Relaxed structures: amorphous SiO2/HfO2 with an oxide layer of 75% Ac and 25% Cs

Each slab has the added oxide between SiO2 below and HfO2 above. Learned potentials melted, quenched and relaxed it. DFT then relaxed only its middle, for up to 12 steps.

A slab (Ac6Cs2Hf24O106Si24), relaxed in r2SCAN:
162
Lattice="10.5 0 0 0 10.5 0 0 0 30" pbc="T T F"
O 6.786 10.088 5.277
O 1.712 0.873 5.406
O 9.535 0.22 5.483
O 4.285 0.281 5.471
O 4.627 8.132 5.537
O 7.779 2.079 5.837
O 3.583 2.873 5.829
O 4.343 5.45 5.784
O 2.183 6.984 5.852
Si 5.308 9.598 5.888
Si 8.001 0.454 6.015
Si 3.167 1.306 6.038
Si 0.483 0.132 6.217
Si 3.774 6.914 6.248
O 9.868 6.897 6.162
O 8.024 4.979 6.428
O 0.832 9.074 6.491
Si 4.42 4.039 6.612
Si 0.841 7.464 6.64
Si 7.532 3.424 6.761
O 5.934 3.531 6.819
Si 8.569 6.41 7.051
O 0.646 4.074 7.345
O 7.524 7.674 7.293
O 5.565 9.463 7.485
O 7.997 10.326 7.545
O 3.092 1.121 7.644
O 0.487 0.898 7.664
O 3.866 6.94 7.893
Si 7.041 9.083 8.047
O 8.294 2.97 8.112
O 3.903 4.361 8.126
O 1.005 6.893 8.164
Si 1.804 0.98 8.609
O 9.058 6.115 8.561
Si 0.438 3.41 8.69
Si 3.947 5.738 8.999
O 1.494 2.393 9.402
O 6.841 9.053 9.614
O 2.225 10.359 9.632
Si 8.219 3.255 9.75
Si 1.421 6.81 9.715
O 9.844 3.699 9.836
O 6.766 3.957 9.942
O 2.631 5.745 9.948
O 5.256 5.879 9.864
Si 9.157 6.367 10.145
Cs 5.246 1.18 10.299
O 0.213 6.068 10.516
O 8.874 7.892 10.632
O 1.755 8.1 10.57
O 8.24 2.078 10.877
Si 6.452 5.37 10.917
O 8.16 5.46 10.989
Si 7.354 8.431 11.038
Si 2.221 9.582 11.083
O 6.429 7.134 11.437
O 3.667 9.529 11.793
O 1.169 10.287 12.048
O 7.477 9.458 12.219
O 5.673 4.814 12.266
Si 8.337 2.448 12.518
Ac 1.017 4.404 12.533
O 4.107 2.566 12.767
O 9.252 3.731 12.776
O 6.789 2.564 13.006
Si 5.389 3.432 13.204
Ac 4.523 7.494 13.159
Ac 9.751 9.074 13.224
O 9.147 1.231 13.274
O 0.281 6.709 13.422
O 2.705 5.881 13.617
O 1.055 2.415 13.927
Ac 2.737 0.501 13.992
O 2.326 8.42 14.046
Si 1.641 6.955 14.319
Si 10.242 1.63 14.507
O 5.246 3.966 14.737
O 0.316 0.143 14.916
O 5.575 8.532 14.985
O 8.428 8.752 15.153
O 4.411 1.218 15.767
O 9.472 2.223 15.751
Cs 9.073 5.179 15.777
O 1.339 6.663 15.847
Si 6.975 8.599 15.842
Hf 4.763 3.045 16.442
O 6.794 10.077 16.596
O 7.021 7.306 16.829
Ac 9.074 0.312 17.215
O 2.883 9.71 17.206
Hf 4.816 10.234 17.171
O 6.38 2.873 17.472
O 3.217 3.529 17.539
Ac 1.804 7.293 18.094
O 5.502 8.798 18.508
O 4.249 1.009 18.596
O 0.622 5.147 18.554
O 8.821 2.303 18.7
O 5.963 5.394 18.698
O 8.42 8.749 18.709
O 8.464 5.537 18.765
Hf 7.051 7.213 18.844
O 0.478 9.639 18.822
Hf 2.262 0.051 19.025
Hf 7.39 3.795 18.963
O 1.19 1.83 19.207
Hf 2.025 3.876 19.166
O 3.137 5.689 19.401
O 2.995 8.745 19.761
O 0.429 7.258 20.235
O 5.927 3.445 20.332
Hf 4.787 5.254 20.317
Hf 9.907 5.525 20.256
Hf 9.634 8.845 20.269
Hf 9.924 2.167 20.367
Hf 4.838 9.057 20.399
Hf 4.785 1.777 20.466
O 5.578 7.178 20.549
O 5.933 0.229 20.695
O 9.138 0.288 20.748
O 0.587 3.861 20.722
O 3.391 3.552 20.754
O 8.526 3.753 20.795
O 8.381 7.204 20.805
O 3.179 0.442 20.867
O 4.407 1.985 22.479
O 9.658 1.981 22.475
O 4.408 5.484 22.477
O 9.657 5.48 22.475
O 4.407 8.982 22.477
O 9.656 8.979 22.476
O 1.879 1.981 22.674
O 7.129 1.98 22.672
O 1.879 5.483 22.672
O 7.128 5.48 22.671
O 1.879 8.983 22.673
O 7.128 8.981 22.671
Hf 2.991 0.232 22.962
Hf 8.241 0.231 22.957
Hf 2.992 3.734 22.961
Hf 8.242 3.731 22.958
Hf 2.993 7.233 22.96
Hf 8.241 7.231 22.958
Hf 0.404 1.98 24.061
Hf 5.656 1.981 24.063
Hf 0.404 5.48 24.061
Hf 5.655 5.48 24.061
Hf 0.405 8.98 24.062
Hf 5.655 8.98 24.062
O 4.358 0.234 24.436
O 9.607 0.233 24.433
O 4.358 3.737 24.437
O 9.608 3.732 24.434
O 4.358 7.234 24.436
O 9.607 7.231 24.433
O 1.55 0.23 24.485
O 6.8 0.23 24.484
O 1.548 3.731 24.483
O 6.8 3.73 24.483
O 1.55 7.231 24.485
O 6.801 7.23 24.481

A slab (Ac6Cs2Hf24O106Si24), relaxed in r2SCAN:
162
Lattice="10.5 0 0 0 10.5 0 0 0 30" pbc="T T F"
O 10.209 9.089 5.326
O 7.659 10.104 5.317
O 9.969 1.146 5.414
O 5.818 1.536 5.431
O 5.078 9.391 5.391
O 4.571 6.675 5.507
O 2.568 8.235 5.527
O 1.618 2.688 5.677
Si 9.177 10.267 5.847
Si 6.171 0 5.892
O 4.926 4.071 5.878
O 2.42 5.132 5.918
Si 4.148 8.184 5.981
Si 1.2 8.951 6.04
O 7.561 3.459 6.066
O 1.77 10.483 6.052
Si 0.911 1.338 6.183
Si 6.017 2.934 6.27
Si 4.015 5.354 6.295
Si 1.333 4.062 6.511
O 10.188 4.301 6.518
Si 8.727 3.839 7.155
O 0.701 8.116 7.345
O 6.209 0.022 7.522
O 9.097 10.41 7.487
O 4.386 8.223 7.603
O 0.667 1.459 7.782
O 5.759 2.565 7.841
O 4.184 5.686 7.904
O 1.819 3.884 8.033
O 8.077 5.046 8.016
O 8.884 2.545 8.128
Si 9.695 1.157 8.373
Si 5.887 1.155 8.632
Si 4.749 7.035 8.664
O 6.361 6.863 8.874
Si 0.97 7.788 8.879
O 4.295 0.976 9.117
O 1.273 6.184 9.226
Si 7.433 5.713 9.331
O 2.147 8.759 9.396
Si 1.67 4.602 9.457
O 10.2 8.246 9.758
O 6.865 1.082 9.862
O 9.901 1.133 9.995
O 4.215 7.482 10.111
O 0.536 3.682 10.247
O 3.035 4.439 10.312
O 6.765 4.546 10.251
O 8.566 6.366 10.27
Si 3.512 1.019 10.506
O 1.919 1.378 10.48
Si 0.518 2.126 10.745
Si 3.084 8.528 10.691
Si 9.107 7.779 10.86
O 7.976 8.84 11.13
O 3.666 10.007 11.141
O 4.085 2.187 11.498
Si 3.593 3.754 11.705
Si 6.526 4.243 11.82
Ac 7.901 0.581 11.915
O 2.487 7.835 11.977
O 4.951 4.58 12.116
O 10.443 2.056 12.261
O 9.88 7.532 12.316
O 6.842 2.805 12.423
Cs 5.694 7.653 12.6
O 7.399 5.325 12.707
O 2.501 3.929 12.829
Ac 1.731 6.134 13.433
O 9.742 4.308 13.54
Si 10.061 2.689 13.768
O 6.287 0.013 13.852
Si 9.649 7.951 13.917
Si 8.391 5.143 13.99
O 8.759 1.8 14.198
O 8.727 9.262 14.192
Cs 3.037 9.977 14.184
O 8.861 6.614 14.487
O 0.582 8.101 14.584
O 3.661 6.563 14.651
Ac 6.163 2.373 14.815
O 0.68 2.468 14.874
O 7.625 4.385 15.173
Hf 7.045 9.471 15.411
O 6.113 7.803 15.738
Ac 10.24 0.581 16.131
Hf 4.774 6.306 16.204
O 4.854 4.321 16.318
O 6.398 0.561 16.423
O 2.11 0.568 16.608
O 8.346 9.298 17.17
O 8.577 1.896 17.328
O 3.359 6.672 17.511
Ac 7.638 4.219 17.677
Ac 2.477 4.046 17.774
O 8.89 6.209 18.187
O 6.13 6.297 18.186
Hf 7.285 0.7 18.3
O 0.76 2.213 18.283
O 0.83 9.325 18.407
Hf 2.154 0.589 18.508
O 6.236 2.402 18.465
O 1.093 6.009 18.52
Hf 7.63 7.771 18.461
O 6.256 9.356 18.528
Hf 2.245 7.729 18.84
O 3.407 9.553 18.918
O 3.492 1.971 18.955
O 3.943 4.413 19.561
O 8.951 0.599 19.691
O 9.085 4.054 19.654
Hf 10.148 5.866 19.845
Hf 10.251 2.484 19.973
Hf 5.042 2.631 20
Hf 5.144 5.929 19.98
O 8.953 7.941 19.958
Hf 5.021 9.248 20.041
O 3.783 7.439 20.143
Hf 10.175 9.51 20.056
O 5.934 0.662 20.399
O 6.36 7.66 20.448
O 1.042 0.655 20.462
O 0.964 4.112 20.456
O 6.3 4.259 20.489
O 0.996 7.701 20.492
O 5.088 2.426 22.115
O 10.337 2.424 22.111
O 5.091 5.924 22.114
O 10.342 5.927 22.113
O 5.091 9.427 22.115
O 10.34 9.428 22.114
O 2.366 2.426 22.313
O 7.616 2.424 22.31
O 2.369 5.924 22.312
O 7.619 5.925 22.308
O 2.369 9.426 22.311
O 7.617 9.425 22.318
Hf 1.255 0.674 22.596
Hf 6.505 0.675 22.6
Hf 1.255 4.175 22.598
Hf 6.504 4.175 22.597
Hf 1.257 7.675 22.597
Hf 6.506 7.674 22.599
Hf 3.84 2.425 23.702
Hf 9.092 2.424 23.698
Hf 3.843 5.923 23.701
Hf 9.091 5.924 23.699
Hf 3.842 9.425 23.7
Hf 9.095 9.424 23.702
O 2.697 0.675 24.124
O 5.138 0.676 24.073
O 7.949 0.677 24.126
O 10.39 0.676 24.071
O 2.696 4.175 24.126
O 5.138 4.174 24.071
O 7.947 4.175 24.122
O 10.387 4.174 24.069
O 2.699 7.676 24.123
O 5.139 7.673 24.072
O 7.948 7.672 24.125
O 10.389 7.676 24.07

A slab (Ac6Cs2Hf24O106Si24), relaxed in r2SCAN:
162
Lattice="10.5 0 0 0 10.5 0 0 0 30" pbc="T T F"
O 7.376 3.233 5.079
O 6.539 0.26 5.487
Si 7.037 1.801 5.864
O 9.09 5.178 5.979
O 6.461 5.6 6.033
Si 7.638 4.477 6.12
O 8.537 1.467 6.392
O 10.352 9.984 6.448
O 4.227 7.091 6.492
O 5.668 2.308 6.604
O 6.605 8.215 6.551
O 0.634 2.072 6.672
O 10.481 7.232 6.707
Si 6.073 9.755 6.703
O 4.453 9.65 6.84
Si 5.798 6.813 6.862
Si 9.944 0.983 6.978
O 2.06 8.692 6.974
O 3.15 3.108 7.069
O 0.946 4.693 7.08
Si 10.15 5.696 7.104
Si 0.469 8.68 7.224
Si 3.575 8.362 7.31
Si 1.544 3.213 7.41
O 7.687 3.846 7.618
Si 4.573 2.698 7.729
O 6.627 10.364 8.119
O 5.784 6.479 8.469
O 9.738 0.863 8.579
O 5.279 3.87 8.644
O 9.519 5.755 8.597
O 4.537 1.378 8.685
O 0.088 8.867 8.806
O 3.736 7.984 8.899
O 1.504 2.949 8.997
Si 6.876 3.673 9.002
Si 5.978 0.838 9.251
O 6.969 2.126 9.507
Si 0.008 10.368 9.536
Si 4.863 7.062 9.661
O 1.47 0.475 9.912
O 7.434 4.787 10.015
Si 8.898 5.534 10.103
Si 1.873 2.035 10.312
O 5.855 8.01 10.482
O 5.835 0.049 10.672
O 4.015 6.151 10.688
O 9.584 10.233 10.79
O 3.362 2.075 10.931
O 8.719 6.933 10.927
O 9.682 4.491 11.041
O 1.567 5.414 11.193
Si 5.211 9.207 11.377
O 0.92 2.661 11.465
Ac 1.659 7.919 11.5
O 3.646 9.188 11.534
Si 0.638 4.28 11.8
Si 3.865 5.706 12.293
Si 3.961 2.466 12.434
Si 9.684 10.277 12.411
O 3.826 4.121 12.484
Si 8.795 7.487 12.495
O 8.568 9.083 12.616
O 5.468 2.032 12.743
O 0.701 10.015 12.836
O 5.364 6.086 12.854
O 5.821 8.808 12.891
O 10.253 7.099 13.018
O 9.126 1.113 13.111
Cs 7.7 3.869 13.112
O 2.847 6.604 13.206
O 0.505 4.189 13.417
O 7.63 6.883 13.452
O 2.993 1.973 13.615
Si 6.051 7.312 13.651
Ac 6.893 0.341 14.088
Ac 0.847 1.693 14.325
Ac 0.628 6.081 15.05
O 5.529 7.437 15.134
O 8.577 9.506 15.326
Cs 4.509 3.887 15.507
O 1.069 8.709 15.495
O 7.388 2.133 15.845
O 5.292 10.489 15.827
O 9.753 3.573 15.899
Ac 3.629 8.805 15.898
O 2.264 0.863 16.387
Si 8.821 2.448 16.534
Hf 10.003 9.247 16.489
O 2.536 6.263 16.617
O 9.769 1.07 16.767
O 9.83 7.221 16.956
Ac 5.996 0.952 17.827
O 8.382 2.565 18.165
Hf 2.375 0.828 18.254
O 3.912 9.952 18.277
O 4.356 7.426 18.408
O 0.592 9.982 18.415
O 4.43 4.881 18.495
O 7.636 5.054 18.486
Hf 2.696 6.034 18.505
O 7.538 7.567 18.508
O 8.056 10.247 18.524
O 0.664 5.261 18.578
Hf 9.27 6.31 18.597
O 3.756 2.204 18.748
Hf 9.63 1.044 18.951
O 0.956 2.17 18.967
Hf 5.991 6.333 18.97
O 2.25 7.605 19.769
O 6.144 2.51 19.881
Hf 4.422 3.554 20.018
Hf 7.774 3.631 19.98
Hf 0.582 3.82 20.039
O 9.615 7.737 19.957
Hf 4.216 8.88 19.965
Hf 7.676 8.941 20.003
Hf 0.77 8.895 20.125
O 5.914 10.134 20.334
O 9.42 2.481 20.413
O 2.51 4.606 20.378
O 5.916 7.663 20.433
O 6.01 4.97 20.541
O 9.416 5.031 20.47
O 2.461 10.171 20.495
O 9.539 10.221 20.571
O 0.725 3.785 22.158
O 4.219 3.786 22.157
O 7.722 3.79 22.152
O 0.72 9.036 22.154
O 4.228 9.037 22.153
O 7.719 9.038 22.155
O 4.225 1.061 22.348
O 7.723 1.066 22.339
O 0.725 6.311 22.35
O 4.222 6.313 22.346
O 7.722 6.314 22.347
O 0.721 1.061 22.355
Hf 2.473 5.196 22.642
Hf 5.971 5.198 22.637
Hf 9.472 5.199 22.637
Hf 2.472 10.449 22.637
Hf 5.975 10.446 22.637
Hf 9.47 10.448 22.638
Hf 0.722 2.534 23.742
Hf 4.224 2.531 23.739
Hf 7.722 2.532 23.734
Hf 0.723 7.782 23.738
Hf 4.224 7.782 23.737
Hf 7.721 7.783 23.739
O 2.472 3.824 24.116
O 5.971 3.823 24.108
O 9.471 3.826 24.109
O 2.473 9.075 24.106
O 5.972 9.075 24.113
O 9.467 9.075 24.11
O 2.474 1.383 24.165
O 5.977 1.381 24.162
O 9.467 1.384 24.165
O 2.474 6.634 24.165
O 5.971 6.632 24.164
O 9.472 6.634 24.163

A slab (Ac6Cs2Hf24O106Si24), relaxed in r2SCAN:
162
Lattice="10.5 0 0 0 10.5 0 0 0 29" pbc="T T F"
O 6.931 1.698 5.015
O 6.355 4.455 5.245
O 7.755 9.486 5.239
O 8.863 3.273 5.364
O 6.727 7.056 5.514
O 9.401 7.14 5.602
Si 7.271 3.165 5.659
Si 6.895 0.259 5.816
O 5.298 10.439 5.819
O 0.881 2.665 5.852
O 4.234 6.1 5.929
Si 8.002 7.991 5.901
Si 5.842 5.8 6.06
O 1.516 6.285 6.068
O 3.029 1.208 6.437
Si 10.006 3.238 6.501
O 3.01 3.944 6.459
Si 10.464 6.344 6.608
Si 2.876 5.554 6.653
Si 2.219 2.569 6.771
O 10.113 4.796 6.947
Si 4.367 0.51 7.022
O 7.133 3.147 7.272
O 7.339 0.576 7.375
O 8.03 8.326 7.485
O 6.109 5.636 7.647
O 9.803 2.257 7.82
O 5.075 1.674 7.925
O 10.271 7.116 8.032
O 4.183 9.731 7.984
Si 6.678 1.872 8.142
O 2.779 5.827 8.252
O 1.797 2.549 8.351
Si 8.895 7.682 8.69
Si 0.343 2.141 9.036
O 8.197 4.445 9.028
Si 6.989 5.507 8.979
O 7.775 6.821 9.431
Si 4.325 9.278 9.54
O 7.38 2.048 9.598
O 4.129 7.669 9.578
Si 3.025 6.438 9.765
O 0.298 0.777 9.894
O 9.454 8.584 9.903
O 10.048 3.143 10.063
Si 8.409 3.237 10.082
O 6.034 5.169 10.212
O 5.763 9.674 10.169
O 3.264 10.203 10.464
O 3.467 5.074 10.615
O 1.888 7.126 10.639
O 3.702 2.385 10.897
Si 3.146 0.988 11.477
O 7.861 3.75 11.536
Si 9.193 8.599 11.499
Si 0.067 0.748 11.557
Si 3.784 3.87 11.657
Si 6.574 4.759 11.677
O 7.659 8.908 11.748
Si 6.125 9.366 11.757
Cs 0.51 4.995 11.857
O 1.613 1.075 12.024
O 10.342 9.664 12.009
O 9.503 1.679 12.236
O 5.289 4.032 12.294
O 9.413 7.276 12.418
O 4.962 8.474 12.393
O 6.281 0.268 12.616
O 7.065 5.958 12.603
Ac 2.491 8.42 12.714
O 3.777 0.59 12.941
O 2.815 3.82 12.909
Si 8.337 6.544 13.49
Si 5.215 0.562 13.782
O 9.168 5.318 14.125
O 2.019 6.83 14.239
O 5.337 2.067 14.387
Ac 8.678 2.693 14.493
O 7.721 7.53 14.561
Ac 2.488 2.401 14.783
O 0.173 1.475 14.935
Cs 4.94 5.846 14.88
O 2.163 9.812 14.963
O 5.148 10.115 15.101
O 7.565 0.77 15.643
Ac 0.513 6.155 15.844
Hf 0.516 10.272 15.777
O 10.277 3.846 16.237
O 9.98 8.675 16.16
Hf 5.862 1.629 16.346
O 2.854 4.282 16.273
O 6.987 3.361 16.456
Ac 7.38 8.918 16.46
O 3.793 1.656 16.688
Ac 3.625 9.371 17.064
O 5.311 7.641 17.6
O 1.194 10.207 17.647
O 5.812 0.202 17.9
O 9.044 7.097 17.862
O 1.625 7.492 17.882
O 8.836 2.022 18.026
O 1.649 2.178 17.982
Hf 3.252 3.513 18
Hf 10.476 3.311 18.096
O 5.298 2.83 18.322
Hf 7.287 3.453 18.419
Hf 10.38 8.644 18.392
O 8.631 9.734 18.457
O 1.359 4.677 18.659
O 3.793 5.287 18.96
O 6.715 5.28 18.994
O 9.047 4.416 19.061
Hf 5.258 6.702 19.32
O 3.495 10.361 19.325
Hf 1.739 0.831 19.535
Hf 5.063 1.157 19.523
Hf 8.523 6.282 19.548
Hf 2.003 6.358 19.497
Hf 8.944 0.795 19.615
O 0.158 10.066 19.92
O 7.081 1.97 19.987
O 0.028 2.146 20.028
O 3.39 2.31 20.006
O 0.008 7.26 20.001
O 3.539 7.589 20.056
O 7.014 7.578 20.067
O 1.766 1.03 21.684
O 5.268 1.03 21.683
O 8.764 1.024 21.681
O 1.76 6.279 21.681
O 5.266 6.281 21.678
O 8.769 6.274 21.679
O 8.766 3.55 21.875
O 1.766 3.555 21.872
O 5.266 3.556 21.869
O 1.766 8.805 21.873
O 5.266 8.807 21.87
O 8.767 8.801 21.872
Hf 0.016 2.436 22.164
Hf 3.516 2.439 22.164
Hf 7.015 2.437 22.165
Hf 0.015 7.685 22.165
Hf 3.514 7.691 22.162
Hf 7.015 7.688 22.16
Hf 1.765 5.023 23.263
Hf 5.266 5.024 23.26
Hf 8.766 5.022 23.264
Hf 1.766 10.272 23.265
Hf 5.267 10.273 23.264
Hf 8.766 10.27 23.264
O 0.014 1.062 23.636
O 3.516 1.064 23.635
O 7.016 1.064 23.639
O 0.013 6.312 23.64
O 3.514 6.314 23.631
O 7.015 6.315 23.631
O 0.017 3.871 23.69
O 3.516 3.874 23.69
O 7.013 3.874 23.69
O 0.016 9.121 23.692
O 3.517 9.122 23.691
O 7.015 9.122 23.687

A slab (Ac6Cs2Hf24O106Si24), relaxed in r2SCAN:
162
Lattice="10.5 0 0 0 10.5 0 0 0 30" pbc="T T F"
O 0.493 5.216 5.149
O 2.573 7.153 5.337
O 10.473 7.84 5.592
O 10.097 2.412 5.753
Si 1.056 6.641 5.775
O 5.292 7.533 5.857
O 3.752 9.564 5.889
O 7.954 8.522 6.002
Si 0.107 3.94 6.141
O 7.368 5.939 6.217
Si 3.743 7.962 6.189
O 5.491 1.182 6.356
Si 6.806 7.455 6.473
Si 9.496 8.738 6.545
O 10.063 10.273 6.479
O 2.925 1.389 6.628
Si 4.159 0.345 6.781
O 1.523 3.655 6.845
O 8.011 1.134 6.889
Si 9.605 1.288 6.861
O 6.892 3.44 7.01
O 9.396 4.462 7.079
Si 7.82 4.749 7.242
Si 6.64 1.864 7.287
O 1.114 6.364 7.367
Si 2.595 2.684 7.519
O 3.906 3.559 7.838
O 3.295 7.754 7.754
O 6.683 7.696 8.084
O 9.544 8.254 8.106
O 5.128 5.672 8.306
O 4.412 10.347 8.318
O 10.08 1.79 8.355
Si 2.109 6.927 8.499
O 7.615 5.301 8.761
O 6.284 1.548 8.852
O 2.072 2.208 8.955
Si 4.027 4.717 8.959
Si 6.416 6.373 8.969
O 2.69 5.6 9.219
O 1.276 7.982 9.418
Si 5.511 0.197 9.492
Si 0.609 1.992 9.614
Si 10.141 8.14 9.614
O 6.725 9.687 9.845
O 9.436 9.454 10.241
O 10.467 3.311 10.364
O 4.598 4.369 10.443
O 9.744 6.848 10.516
O 6.227 6.443 10.556
O 0.734 0.839 10.711
Ac 7.777 3.21 10.655
O 4.696 0.641 10.779
Si 8.015 9.944 10.887
O 7.981 1.013 11.169
Si 5.407 5.364 11.534
Si 0.092 3.595 12.036
Si 10.209 6.649 12.111
O 0.398 5.155 12.233
O 7.805 9.068 12.2
Si 4.271 0.173 12.307
Si 1.196 0.924 12.302
O 6.378 4.333 12.259
O 2.636 0.172 12.387
O 4.701 9.079 12.399
O 1.294 2.598 12.504
O 4.526 6.334 12.476
O 9.142 3.255 12.617
O 0.731 7.717 12.635
O 8.787 6.697 12.949
O 4.862 1.185 13.348
Si 4.904 7.735 13.291
O 0.298 0.299 13.431
Si 8 8.07 13.446
O 6.461 7.598 13.8
Ac 6.771 2.365 14.249
O 3.969 7.806 14.59
O 8.854 8.655 14.684
Ac 1.315 8.861 14.702
O 6.819 0.013 14.915
Cs 0.667 2.576 15.437
O 5.844 3.7 15.921
Hf 8.545 10.408 15.97
Cs 9.066 6.012 16.115
O 8.348 1.9 16.152
Ac 4.149 5.413 16.292
Ac 5.151 9.326 16.293
O 2.721 9.962 16.398
O 0.067 10.171 16.421
O 1.841 6.744 16.726
O 6.065 6.97 16.896
O 2.65 3.834 17.278
O 7.462 9.702 17.393
Hf 1.526 10.225 17.959
Ac 6.86 3.094 18.132
O 0.322 1.541 18.507
O 0.048 8.413 18.501
O 2.802 1.244 18.637
O 5.25 5.022 18.563
Hf 1.421 6.871 18.619
O 5.623 1.048 18.677
O 0.474 4.88 18.701
Hf 1.759 3.057 18.791
Hf 6.495 6.722 18.829
O 5.258 8.548 18.805
O 2.517 8.635 18.808
O 8.084 5.444 18.939
Hf 6.781 9.931 19.288
O 7.767 8.091 19.703
O 8.595 3.007 19.857
O 2.975 6.41 19.935
O 8.51 0.032 19.981
Hf 4.197 1.327 20.221
O 3.105 3.245 20.231
Hf 9.607 4.793 20.164
Hf 9.85 1.481 20.283
Hf 3.897 8.449 20.317
Hf 9.631 8.621 20.257
Hf 4.338 4.845 20.36
O 0.024 6.732 20.611
O 0.473 3.207 20.744
O 5.586 3.19 20.704
O 5.517 6.632 20.714
O 3.167 10.216 20.711
O 0.378 10.18 20.752
O 5.619 10.182 20.862
O 4.422 1.44 22.403
O 9.673 1.437 22.398
O 4.422 4.944 22.405
O 9.674 4.939 22.395
O 4.422 8.44 22.405
O 9.671 8.438 22.395
O 1.702 1.437 22.602
O 6.952 1.436 22.589
O 1.703 4.935 22.599
O 6.952 4.936 22.59
O 1.702 8.438 22.6
O 6.949 8.434 22.597
Hf 0.59 3.186 22.884
Hf 5.837 3.186 22.88
Hf 0.59 6.686 22.881
Hf 5.835 6.684 22.888
Hf 0.589 10.186 22.884
Hf 5.837 10.186 22.883
Hf 3.176 1.436 23.99
Hf 8.423 1.434 23.981
Hf 3.175 4.936 23.991
Hf 8.425 4.934 23.98
Hf 3.175 8.437 23.992
Hf 8.426 8.433 23.982
O 2.03 3.187 24.416
O 4.472 3.19 24.357
O 7.279 3.184 24.404
O 9.72 3.189 24.355
O 2.029 6.687 24.411
O 4.472 6.687 24.367
O 7.28 6.682 24.41
O 9.721 6.684 24.352
O 2.031 10.187 24.415
O 4.474 10.189 24.361
O 7.28 10.187 24.404
O 9.721 10.183 24.355

A slab (Ac6Cs2Hf24O106Si24), relaxed in r2SCAN:
162
Lattice="10.5 0 0 0 10.5 0 0 0 30" pbc="T T F"
O 1.396 0.926 5.246
O 4.021 1.155 5.288
O 2.792 8.955 5.293
O 6.609 2.054 5.442
O 0.823 3.657 5.552
Si 2.76 0.124 5.707
O 9.337 1.757 5.694
O 4.261 6.503 5.743
O 4.731 3.863 5.816
Si 0.438 2.083 5.936
Si 5.057 2.26 5.974
O 1.676 6.366 6.141
Si 2.963 7.455 6.124
Si 7.914 2.068 6.447
O 9.622 5.495 6.353
Si 0.707 5.04 6.49
Si 5.08 5.308 6.541
O 6.716 5.609 6.554
Si 8.201 5.135 7.123
O 8.079 3.522 7.151
O 2.84 0.066 7.326
O 0.707 1.94 7.518
O 7.493 1.018 7.637
O 5.08 1.998 7.587
O 3.342 8.028 7.601
O 5.368 9.921 7.9
O 1.086 4.467 8.002
O 4.499 5.243 8.071
Si 3.788 9.513 8.094
Si 6.01 0.874 8.316
O 8.447 5.785 8.58
Si 0.792 3.009 8.721
Si 3.349 4.84 9.242
O 2.436 3.406 9.397
O 2.582 6.279 9.528
O 3.258 9.158 9.621
O 6.181 1.122 9.874
O 8.753 7.992 9.864
O 10.466 2.51 9.977
Si 8.184 6.478 10.049
O 10.06 10.378 9.957
Si 2.451 7.787 10.199
O 6.569 6.259 10.285
O 6.913 3.617 10.352
O 4.408 4.533 10.435
O 0.855 8.13 10.375
Si 9.909 8.886 10.615
Si 9.996 1.206 10.904
Si 5.961 4.851 10.874
Si 6.933 2.107 10.989
O 8.457 1.604 11.235
O 8.849 5.927 11.435
O 3.218 7.616 11.616
Cs 5.421 9.574 11.801
O 9.303 9.237 12.074
O 0.374 1.001 12.242
O 6.071 1.945 12.299
O 5.764 4.81 12.435
O 2.928 0.741 12.478
Ac 3.917 2.891 12.659
O 1.501 9.008 13.02
Si 9.156 5.894 13.074
Si 2.627 7.824 13.13
Si 1.588 0.205 13.173
O 10.418 4.884 13.221
O 2.02 6.351 13.483
O 7.232 8.294 13.471
Si 8.753 8.721 13.551
O 9.676 7.346 13.668
O 8.021 5.422 14.092
Ac 5.754 6.498 14.128
O 3.76 8.166 14.197
Si 1.098 5.267 14.304
Cs 8.758 2.347 14.385
O 1.83 3.796 14.428
O 1.37 0.337 14.746
O 9.054 9.675 14.828
O 3.802 2.067 14.957
O 4.111 4.633 14.983
Si 3.11 3.421 15.467
O 0.625 5.948 15.672
Ac 0.95 8.674 15.908
O 6.74 0.793 16.012
O 6.217 6.108 16.377
Ac 4.56 0.177 16.578
Ac 8.507 6.044 16.744
Hf 8.152 10.282 16.805
O 2.683 3.519 16.971
Ac 3.934 5.893 17.096
O 6.46 8.987 17.099
O 2.973 8.268 17.209
O 9.449 8.35 17.207
O 9.103 1.474 17.481
O 4.127 1.54 18.549
O 8.602 4.406 18.566
O 1.128 1.69 18.782
Hf 9.907 2.78 18.836
O 0.947 7.053 18.846
O 0.983 4.218 18.917
O 4.265 4.38 18.87
O 0.998 9.539 18.932
O 8.113 9.77 18.919
Hf 6.316 8.452 19.017
O 4.501 9.54 19.003
Hf 2.754 2.966 19.073
O 7.857 7.04 19.127
O 4.968 6.957 19.179
Hf 9.788 8.245 19.315
Hf 2.676 8.334 19.253
Hf 1.033 0.446 20.428
Hf 4.494 0.56 20.365
O 6.29 1.482 20.385
O 9.611 1.538 20.378
Hf 8.215 5.355 20.375
Hf 1.014 5.587 20.394
Hf 4.467 5.465 20.491
O 2.781 6.749 20.519
Hf 7.907 0.433 20.571
O 2.769 1.61 20.715
O 9.782 6.714 20.679
O 2.757 4.241 20.91
O 9.796 4.17 20.907
O 6.343 4.707 20.875
O 6.395 9.381 20.894
O 9.812 9.522 20.934
O 2.719 9.579 20.895
O 1.039 0.18 22.575
O 4.548 0.18 22.577
O 8.038 0.18 22.578
O 1.043 5.431 22.575
O 4.546 5.428 22.576
O 8.04 5.43 22.576
O 1.043 2.9 22.764
O 4.545 2.899 22.766
O 8.047 2.9 22.768
O 8.037 8.149 22.776
O 1.039 8.151 22.778
O 4.542 8.15 22.775
Hf 2.794 4.014 23.053
Hf 6.295 4.016 23.053
Hf 9.794 4.014 23.054
Hf 2.79 9.262 23.059
Hf 6.29 9.267 23.064
Hf 9.787 9.263 23.061
Hf 1.041 1.427 24.158
Hf 4.543 1.428 24.16
Hf 8.043 1.429 24.162
Hf 1.039 6.673 24.164
Hf 4.541 6.674 24.164
Hf 8.037 6.674 24.165
O 2.791 0.128 24.531
O 6.291 0.132 24.54
O 9.788 0.129 24.534
O 2.79 5.375 24.53
O 6.292 5.377 24.535
O 9.791 5.377 24.532
O 2.792 2.57 24.577
O 6.293 2.574 24.579
O 9.795 2.572 24.584
O 2.79 7.817 24.587
O 6.288 7.821 24.593
O 9.787 7.818 24.588
